Relaxed structures from a DFT study of AlH(N(CH3)2)2 adsorbed on Al-terminated γ-TiAl(110)

They can include metastable forms and reference structures, such as a clean host or a free molecule. Learned potentials proposed many of the starting structures, and made any amorphous part.

A slab (Al49C4H13N2Ti36), relaxed in rev-vdW-DF2 with the first 48 atoms held:
104
Lattice="12.1905 0 0 -4.0635 11.2331 0 0 0 25" pbc="T T F"
Al 0 1.404 6
Al 4.064 1.404 6
Al 8.127 1.404 6
Al 0 4.212 6
Al 4.064 4.212 6
Al 8.127 4.212 6
Al 0 7.021 6
Al 4.064 7.021 6
Al 8.127 7.021 6
Al 0 9.829 6
Al 4.064 9.829 6
Al 8.127 9.829 6
Ti 2.032 0 7.404
Ti 6.095 0 7.404
Ti 10.159 0 7.404
Ti 2.032 2.808 7.404
Ti 6.095 2.808 7.404
Ti 10.159 2.808 7.404
Ti -2.032 5.617 7.404
Ti 2.032 5.617 7.404
Ti 6.095 5.617 7.404
Ti -2.032 8.425 7.404
Ti 2.032 8.425 7.404
Ti 6.095 8.425 7.404
Al 0 1.404 8.808
Al 4.064 1.404 8.808
Al 8.127 1.404 8.808
Al 0 4.212 8.808
Al 4.064 4.212 8.808
Al 8.127 4.212 8.808
Al 0 7.021 8.808
Al 4.064 7.021 8.808
Al 8.127 7.021 8.808
Al 0 9.829 8.808
Al 4.064 9.829 8.808
Al 8.127 9.829 8.808
Ti 2.032 0 10.212
Ti 6.095 0 10.212
Ti 10.159 0 10.212
Ti 2.032 2.808 10.212
Ti 6.095 2.808 10.212
Ti 10.159 2.808 10.212
Ti -2.032 5.617 10.212
Ti 2.032 5.617 10.212
Ti 6.095 5.617 10.212
Ti -2.032 8.425 10.212
Ti 2.032 8.425 10.212
Ti 6.095 8.425 10.212
Al -0.001 1.407 11.641
Al 8.13 1.4 11.629
Al -0.006 4.213 11.62
Al 8.13 4.213 11.642
Al 0.004 7.024 11.626
Al 4.065 7.005 11.637
Al 8.123 7.025 11.628
Al -0.002 9.845 11.638
Al 4.062 9.824 11.627
Al 8.13 9.831 11.628
Al 4.063 1.41 11.658
Al 4.07 4.202 11.655
Ti 10.185 -0.001 13.021
Ti 10.147 2.804 13.046
Ti 10.147 5.636 13.003
Ti -2.008 8.437 13.031
Ti 2.025 8.422 13.03
Ti 6.079 8.421 13.028
Ti 1.988 0.021 13.095
Ti 6.11 0.006 13.066
Ti 1.989 2.799 13.089
Ti 6.15 2.809 13.095
Ti 2.027 5.599 13.053
Ti 6.129 5.6 13.085
Al -0.032 4.231 14.309
Al 0.002 7.024 14.342
Al 8.128 7.052 14.332
Al 4.064 9.801 14.338
Al 8.124 9.807 14.339
Al 4.065 1.413 14.385
Al 4.075 4.198 14.378
Al 4.061 7.005 14.354
Al 0.003 9.842 14.359
Al 8.057 1.316 14.465
Al 0.003 1.396 14.607
Al 8.143 4.26 14.568
Al 9.941 2.539 15.727
H 8.667 1.388 16.13
H -1.785 5.428 16.418
N 8.849 3.982 16.509
N 11.484 1.672 16.555
H 6.444 11.02 16.662
H 0.411 3.454 16.901
H 7.149 2.801 17.013
C 9.584 5.124 17.085
H 8.918 5.997 17.215
C 11.178 0.413 17.268
C 0.175 2.501 17.402
C 7.75 3.62 17.432
H 8.043 11.078 17.46
H 1.132 1.982 17.591
H 7.087 4.49 17.585
H 10.001 4.861 18.075
H 10.69 0.618 18.238
H -0.302 2.723 18.374
H 8.143 3.305 18.415

A slab (Al49C4H13N2Ti36), relaxed in rev-vdW-DF2 with the first 48 atoms held:
104
Lattice="12.1905 0 0 -4.0635 11.2331 0 0 0 25" pbc="T T F"
Al 0 1.404 6
Al 4.064 1.404 6
Al 8.127 1.404 6
Al 0 4.212 6
Al 4.064 4.212 6
Al 8.127 4.212 6
Al 0 7.021 6
Al 4.064 7.021 6
Al 8.127 7.021 6
Al 0 9.829 6
Al 4.064 9.829 6
Al 8.127 9.829 6
Ti 2.032 0 7.404
Ti 6.095 0 7.404
Ti 10.159 0 7.404
Ti 2.032 2.808 7.404
Ti 6.095 2.808 7.404
Ti 10.159 2.808 7.404
Ti -2.032 5.617 7.404
Ti 2.032 5.617 7.404
Ti 6.095 5.617 7.404
Ti -2.032 8.425 7.404
Ti 2.032 8.425 7.404
Ti 6.095 8.425 7.404
Al 0 1.404 8.808
Al 4.064 1.404 8.808
Al 8.127 1.404 8.808
Al 0 4.212 8.808
Al 4.064 4.212 8.808
Al 8.127 4.212 8.808
Al 0 7.021 8.808
Al 4.064 7.021 8.808
Al 8.127 7.021 8.808
Al 0 9.829 8.808
Al 4.064 9.829 8.808
Al 8.127 9.829 8.808
Ti 2.032 0 10.212
Ti 6.095 0 10.212
Ti 10.159 0 10.212
Ti 2.032 2.808 10.212
Ti 6.095 2.808 10.212
Ti 10.159 2.808 10.212
Ti -2.032 5.617 10.212
Ti 2.032 5.617 10.212
Ti 6.095 5.617 10.212
Ti -2.032 8.425 10.212
Ti 2.032 8.425 10.212
Ti 6.095 8.425 10.212
Al 0.004 1.425 11.612
Al 4.066 1.392 11.63
Al 8.121 1.386 11.632
Al 0.004 4.234 11.632
Al 4.064 4.216 11.634
Al 8.123 4.194 11.625
Al 0.006 7.039 11.64
Al 4.062 7.037 11.638
Al 8.123 7.011 11.614
Al 8.127 9.829 11.614
Al -0.003 9.821 11.684
Al 4.066 9.824 11.685
Ti 1.976 0.021 13.023
Ti 10.227 0.023 13.03
Ti 2.022 2.838 13.027
Ti 6.087 2.774 13.039
Ti 10.178 2.817 13.029
Ti 6.121 5.587 13.021
Ti 10.119 5.605 13.025
Ti 2.045 5.655 13.039
Ti -2.085 8.416 13.04
Ti 6.139 8.419 13.037
Ti 2.021 11.193 13.142
Ti 2.04 8.466 13.314
Al 4.027 1.406 14.312
Al 8.155 1.396 14.306
Al 0.002 4.242 14.348
Al -0.085 6.995 14.31
Al 4.159 6.988 14.317
Al 0.01 1.443 14.363
Al 4.061 4.21 14.35
Al 8.128 4.175 14.354
Al 8.118 6.996 14.36
Al 8.128 9.835 14.384
Al -0.353 9.861 14.582
Al 4.417 9.866 14.583
H 2.038 8.232 15.147
Al 2.031 9.96 15.588
N 0.351 9.873 16.561
N 3.711 9.882 16.561
H 4.247 0.744 16.845
H 7.932 0.754 16.841
H 0.453 7.76 16.815
H 3.622 7.769 16.82
C 0.082 8.652 17.345
C 3.986 8.664 17.349
C -0.078 11.038 17.359
C 4.135 11.05 17.356
H -1.002 8.524 17.516
H 5.071 8.544 17.522
H -1.171 11.028 17.52
H 5.228 11.047 17.516
H 0.586 8.697 18.328
H 3.481 8.709 18.33
H 0.421 11.041 18.345
H 3.637 11.053 18.343

A slab (Al49C4H13N2Ti36), relaxed in rev-vdW-DF2 with the first 48 atoms held:
104
Lattice="12.1905 0 0 -4.0635 11.2331 0 0 0 25" pbc="T T F"
Al 0 1.404 6
Al 4.064 1.404 6
Al 8.127 1.404 6
Al 0 4.212 6
Al 4.064 4.212 6
Al 8.127 4.212 6
Al 0 7.021 6
Al 4.064 7.021 6
Al 8.127 7.021 6
Al 0 9.829 6
Al 4.064 9.829 6
Al 8.127 9.829 6
Ti 2.032 0 7.404
Ti 6.095 0 7.404
Ti 10.159 0 7.404
Ti 2.032 2.808 7.404
Ti 6.095 2.808 7.404
Ti 10.159 2.808 7.404
Ti -2.032 5.617 7.404
Ti 2.032 5.617 7.404
Ti 6.095 5.617 7.404
Ti -2.032 8.425 7.404
Ti 2.032 8.425 7.404
Ti 6.095 8.425 7.404
Al 0 1.404 8.808
Al 4.064 1.404 8.808
Al 8.127 1.404 8.808
Al 0 4.212 8.808
Al 4.064 4.212 8.808
Al 8.127 4.212 8.808
Al 0 7.021 8.808
Al 4.064 7.021 8.808
Al 8.127 7.021 8.808
Al 0 9.829 8.808
Al 4.064 9.829 8.808
Al 8.127 9.829 8.808
Ti 2.032 0 10.212
Ti 6.095 0 10.212
Ti 10.159 0 10.212
Ti 2.032 2.808 10.212
Ti 6.095 2.808 10.212
Ti 10.159 2.808 10.212
Ti -2.032 5.617 10.212
Ti 2.032 5.617 10.212
Ti 6.095 5.617 10.212
Ti -2.032 8.425 10.212
Ti 2.032 8.425 10.212
Ti 6.095 8.425 10.212
Al 0.003 1.405 11.627
Al 4.062 1.404 11.632
Al 8.125 1.404 11.63
Al 0 4.223 11.636
Al 4.065 4.215 11.627
Al 8.124 4.217 11.626
Al 0 7.015 11.644
Al 0 9.824 11.632
Al 4.07 9.82 11.629
Al 8.12 9.818 11.63
Al 4.074 7.025 11.658
Al 8.116 7.025 11.658
Ti 10.163 0.003 13.005
Ti 2.016 2.808 13.034
Ti 6.096 2.809 13.034
Ti 10.172 2.808 13.027
Ti -2.028 11.228 13.038
Ti 2.024 11.231 13.04
Ti 2.057 5.623 13.075
Ti 6.096 5.622 13.075
Ti 10.131 5.625 13.074
Ti -2.027 8.416 13.056
Ti 2.03 8.417 13.053
Ti 6.093 8.408 13.148
Al 4.059 1.402 14.35
Al 8.133 1.397 14.346
Al 4.056 4.179 14.325
Al 8.136 4.179 14.325
Al 4.068 9.859 14.319
Al 8.124 9.853 14.32
Al -0.002 1.4 14.352
Al -0.003 4.216 14.363
Al 0.001 7.017 14.395
Al -0.001 9.827 14.367
Al 3.998 7.004 14.588
Al 8.189 7.002 14.59
Al 6.093 8.143 16.063
N 4.393 7.172 16.545
N 7.787 7.163 16.547
H 7.107 5.157 16.744
H 5.056 5.162 16.756
H 8.764 9.046 16.805
H 3.428 9.065 16.789
H 6.096 9.375 17.104
C 4.432 5.897 17.284
C 7.735 5.883 17.278
H -2.466 7.633 17.303
H 2.454 7.66 17.289
C 3.478 8.077 17.275
C 8.705 8.058 17.286
H 3.415 5.474 17.376
H 8.748 5.452 17.371
H 4.839 6.039 18.301
H 7.327 6.023 18.295
H 3.825 8.23 18.311
H 8.354 8.207 18.32

A slab (Al49C4H13N2Ti36), relaxed in rev-vdW-DF2 with the first 48 atoms held:
104
Lattice="12.1905 0 0 -4.0635 11.2331 0 0 0 25" pbc="T T F"
Al 0 1.404 6
Al 4.064 1.404 6
Al 8.127 1.404 6
Al 0 4.212 6
Al 4.064 4.212 6
Al 8.127 4.212 6
Al 0 7.021 6
Al 4.064 7.021 6
Al 8.127 7.021 6
Al 0 9.829 6
Al 4.064 9.829 6
Al 8.127 9.829 6
Ti 2.032 0 7.404
Ti 6.095 0 7.404
Ti 10.159 0 7.404
Ti 2.032 2.808 7.404
Ti 6.095 2.808 7.404
Ti 10.159 2.808 7.404
Ti -2.032 5.617 7.404
Ti 2.032 5.617 7.404
Ti 6.095 5.617 7.404
Ti -2.032 8.425 7.404
Ti 2.032 8.425 7.404
Ti 6.095 8.425 7.404
Al 0 1.404 8.808
Al 4.064 1.404 8.808
Al 8.127 1.404 8.808
Al 0 4.212 8.808
Al 4.064 4.212 8.808
Al 8.127 4.212 8.808
Al 0 7.021 8.808
Al 4.064 7.021 8.808
Al 8.127 7.021 8.808
Al 0 9.829 8.808
Al 4.064 9.829 8.808
Al 8.127 9.829 8.808
Ti 2.032 0 10.212
Ti 6.095 0 10.212
Ti 10.159 0 10.212
Ti 2.032 2.808 10.212
Ti 6.095 2.808 10.212
Ti 10.159 2.808 10.212
Ti -2.032 5.617 10.212
Ti 2.032 5.617 10.212
Ti 6.095 5.617 10.212
Ti -2.032 8.425 10.212
Ti 2.032 8.425 10.212
Ti 6.095 8.425 10.212
Al -0.002 1.404 11.63
Al 4.066 1.405 11.627
Al 8.126 1.404 11.632
Al -0.002 4.217 11.626
Al 4.064 4.223 11.636
Al 8.129 4.215 11.628
Al 4.064 7.015 11.644
Al -0.007 9.818 11.629
Al 4.064 9.825 11.632
Al 8.133 9.821 11.629
Al -0.011 7.025 11.658
Al 8.138 7.025 11.658
Ti 2.035 0.004 13.005
Ti 2.045 2.809 13.027
Ti 6.08 2.808 13.034
Ti 10.16 2.81 13.034
Ti 2.036 11.229 13.038
Ti 6.088 11.232 13.04
Ti -2.031 5.622 13.075
Ti 2.004 5.626 13.074
Ti 6.121 5.624 13.075
Ti -2.034 8.409 13.147
Ti 2.037 8.417 13.055
Ti 6.093 8.418 13.053
Al 0.006 1.398 14.346
Al 8.122 1.403 14.35
Al 0.009 4.18 14.326
Al 8.119 4.18 14.326
Al -0.003 9.854 14.319
Al 8.132 9.86 14.319
Al 4.062 1.4 14.352
Al 4.061 4.217 14.363
Al 4.064 7.018 14.395
Al 4.063 9.827 14.367
Al 0.063 7.003 14.59
Al 8.063 7.005 14.589
Al -2.033 8.147 16.062
N -0.337 7.17 16.546
N 8.458 7.174 16.546
H -1.012 5.163 16.75
H 9.126 5.165 16.756
H 0.636 9.057 16.797
H 7.492 9.065 16.791
H -2.031 9.379 17.103
C -0.386 5.893 17.281
C 8.502 5.899 17.285
H 1.601 7.647 17.297
H 6.52 7.66 17.291
C 0.58 8.069 17.281
C 7.543 8.078 17.276
H 0.629 5.464 17.375
H 7.485 5.474 17.378
H -0.793 6.035 18.298
H 8.909 6.042 18.302
H 0.231 8.22 18.316
H 7.891 8.23 18.312
